Relaxed crystal structures

NaAg3HfTe4 (P-43m), relaxed in r2SCAN+rVV10:
{"group": "P-43m", "cell": {"a": 6.593}, "sites": [["Na", "1a", 0, 0, 0], ["Ag", "3c", 0, 0.5, 0.5], ["Hf", "1b", 0.5, 0.5, 0.5], ["Te", "4e", 0.2609, 0.2609, 0.2609]]}

LiCu3HfTe4 (P-43m), relaxed in r2SCAN+rVV10:
{"group": "P-43m", "cell": {"a": 6.118}, "sites": [["Li", "1a", 0, 0, 0], ["Cu", "3c", 0, 0.5, 0.5], ["Hf", "1b", 0.5, 0.5, 0.5], ["Te", "4e", 0.2472, 0.2472, 0.2472]]}

NaAu3HfSe4 (P-43m), relaxed in r2SCAN+rVV10:
{"group": "P-43m", "cell": {"a": 6.179}, "sites": [["Na", "1a", 0, 0, 0], ["Au", "3c", 0, 0.5, 0.5], ["Hf", "1b", 0.5, 0.5, 0.5], ["Se", "4e", 0.262, 0.262, 0.262]]}

LiCu3ZrSe4 (P-43m), relaxed in r2SCAN+rVV10:
{"group": "P-43m", "cell": {"a": 5.775}, "sites": [["Li", "1a", 0, 0, 0], ["Cu", "3c", 0, 0.5, 0.5], ["Zr", "1b", 0.5, 0.5, 0.5], ["Se", "4e", 0.249, 0.249, 0.249]]}

LiCu3HfS4 (R3m), relaxed in r2SCAN+rVV10:
{"group": "R3m", "cell": {"a": 3.746, "c": 36.744}, "sites": [["Hf", "3a", 0, 0, 0], ["Li", "3a", 0, 0, 0.1882], ["Cu", "3a", 0, 0, 0.4338], ["Cu", "3a", 0, 0, 0.8141], ["Cu", "3a", 0, 0, 0.5667], ["S", "3a", 0, 0, 0.3718], ["S", "3a", 0, 0, 0.1226], ["S", "3a", 0, 0, 0.8779], ["S", "3a", 0, 0, 0.6284]]}

KAg3ZrTe4 (P-43m), relaxed in r2SCAN+rVV10:
{"group": "P-43m", "cell": {"a": 6.8}, "sites": [["K", "1a", 0, 0, 0], ["Ag", "3c", 0, 0.5, 0.5], ["Zr", "1b", 0.5, 0.5, 0.5], ["Te", "4e", 0.2691, 0.2691, 0.2691]]}

CsAg3TiO4 (P-43m), relaxed in r2SCAN+rVV10:
{"group": "P-43m", "cell": {"a": 5.666}, "sites": [["Cs", "1a", 0, 0, 0], ["Ag", "3c", 0, 0.5, 0.5], ["Ti", "1b", 0.5, 0.5, 0.5], ["O", "4e", 0.3118, 0.3118, 0.3118]]}

CsAg3TiS4 (P-43m), relaxed in r2SCAN+rVV10:
{"group": "P-43m", "cell": {"a": 6.282}, "sites": [["Cs", "1a", 0, 0, 0], ["Ag", "3c", 0, 0.5, 0.5], ["Ti", "1b", 0.5, 0.5, 0.5], ["S", "4e", 0.2915, 0.2915, 0.2915]]}

CsAu3TiS4 (P-43m), relaxed in r2SCAN+rVV10:
{"group": "P-43m", "cell": {"a": 6.187}, "sites": [["Cs", "1a", 0, 0, 0], ["Au", "3c", 0, 0.5, 0.5], ["Ti", "1b", 0.5, 0.5, 0.5], ["S", "4e", 0.2885, 0.2885, 0.2885]]}

CsCu3TiS4 (P-43m), relaxed in r2SCAN+rVV10:
{"group": "P-43m", "cell": {"a": 5.981}, "sites": [["Cs", "1a", 0, 0, 0], ["Cu", "3c", 0, 0.5, 0.5], ["Ti", "1b", 0.5, 0.5, 0.5], ["S", "4e", 0.2866, 0.2866, 0.2866]]}
